Relaxed structures from a DFT study of these cases:
- an inhibitor layer of (dimethylamino)dimethyl(octyl)silane (bound by SiMe2(nOct)(NMe2) → SiC11H26N* + CH3*) on bare W(110)
- a full inhibitor layer of (dimethylamino)dimethyl(octyl)silane (bound by SiMe2(nOct)(NMe2) → SiC11H26N* + CH3*) on bare W(110)

They can include metastable forms and reference structures, such as a clean host or a free molecule. Learned potentials proposed many of the starting structures, and made any amorphous part.

A slab (C12H29NSiW84), relaxed in r2SCAN+rVV10 with the first 42 atoms held:
127
Lattice="12.9382 0 0 -5.9863 11.47 0 0 0 32.5" pbc="T T F"
W 3.862 0.273 6
W 11.586 0.819 6
W 6.373 1.365 6
W 1.159 1.912 6
W 8.883 2.458 6
W 3.669 3.004 6
W -1.545 3.55 6
W 6.179 4.096 6
W 0.965 4.643 6
W 8.69 5.189 6
W 3.476 5.735 6
W -1.738 6.281 6
W 5.986 6.827 6
W 0.772 7.374 6
W 8.497 7.92 6
W 3.283 8.466 6
W -1.931 9.012 6
W 5.793 9.558 6
W 0.579 10.104 6
W -4.635 10.651 6
W 3.09 11.197 6
W 0 0 8.235
W 7.724 0.546 8.235
W 2.51 1.092 8.235
W 10.235 1.639 8.235
W 5.021 2.185 8.235
W -0.193 2.731 8.235
W 7.531 3.277 8.235
W 2.317 3.823 8.235
W 10.042 4.37 8.235
W 4.828 4.916 8.235
W -0.386 5.462 8.235
W 7.338 6.008 8.235
W 2.124 6.554 8.235
W -3.09 7.101 8.235
W 4.635 7.647 8.235
W -0.579 8.193 8.235
W 7.145 8.739 8.235
W 1.931 9.285 8.235
W -3.283 9.832 8.235
W 4.441 10.378 8.235
W -0.772 10.924 8.235
W 3.86 0.278 10.481
W 11.589 0.821 10.475
W 6.373 1.362 10.478
W 1.157 1.917 10.467
W 8.891 2.457 10.476
W 3.665 3.007 10.472
W -1.534 3.563 10.491
W 6.183 4.098 10.468
W 0.96 4.639 10.481
W 8.68 5.188 10.457
W 3.477 5.742 10.469
W -1.744 6.277 10.473
W 5.985 6.827 10.471
W 0.761 7.362 10.485
W 8.5 7.919 10.468
W 3.281 8.467 10.471
W -1.925 9.024 10.475
W 5.792 9.554 10.468
W 0.587 10.107 10.468
W -4.631 10.654 10.474
W 3.092 11.196 10.474
W 7.699 0.55 12.644
W 2.549 1.101 12.65
W 10.217 1.636 12.636
W 5.054 2.229 12.634
W 7.541 3.278 12.64
W 2.354 3.822 12.616
W 4.842 4.926 12.634
W 7.361 6.002 12.625
W 2.149 6.569 12.619
W -3.077 7.113 12.618
W 4.636 7.651 12.635
W -0.583 8.212 12.616
W 7.143 8.731 12.633
W 1.912 9.297 12.64
W -3.294 9.817 12.645
W 4.422 10.37 12.626
W 6.941 11.437 12.611
W -0.155 2.711 12.692
W 10.035 4.361 12.657
W -0.778 10.954 12.685
W -0.379 5.486 12.788
C -2.549 11.095 14.369
H 2.971 0.582 14.74
H 0.322 2.096 14.683
Si -1.44 4.044 14.813
H -1.507 11.133 14.785
H -3.058 10.286 14.935
H 6.94 11.355 14.97
N -0.327 5.519 15.056
H 10.785 1.21 15.294
H 1.501 4.472 15.282
H -1.989 6.805 15.332
H 6.961 8.937 15.297
C -0.425 2.531 15.406
H 1.605 6.224 15.512
H 6.918 6.404 15.47
H -0.402 7.587 15.466
H 4.805 10.236 15.533
H 4.726 5.205 15.616
H 4.812 7.743 15.552
C 0.983 5.337 15.697
C -0.971 6.677 15.7
C 11.674 1.359 15.929
C 12.45 0.051 15.965
H 9.497 5.05 15.972
H 9.545 3.302 16.143
C 10.16 4.203 16.146
H 0.253 2.896 16.187
C 6.405 8.997 16.252
C 5.617 10.298 16.276
H 6 4.3 16.433
C 6.315 6.453 16.391
C 5.532 7.759 16.388
C 5.421 5.225 16.465
H 0.36 0.129 16.657
H 0.872 5.212 16.783
H -0.994 6.545 16.789
H 11.292 1.593 16.928
H 7.173 9.007 17.035
H 10.631 4.307 17.132
H 7.031 6.453 17.221
H 5.126 10.419 17.249
H 4.926 7.828 17.3
H 4.821 5.225 17.38
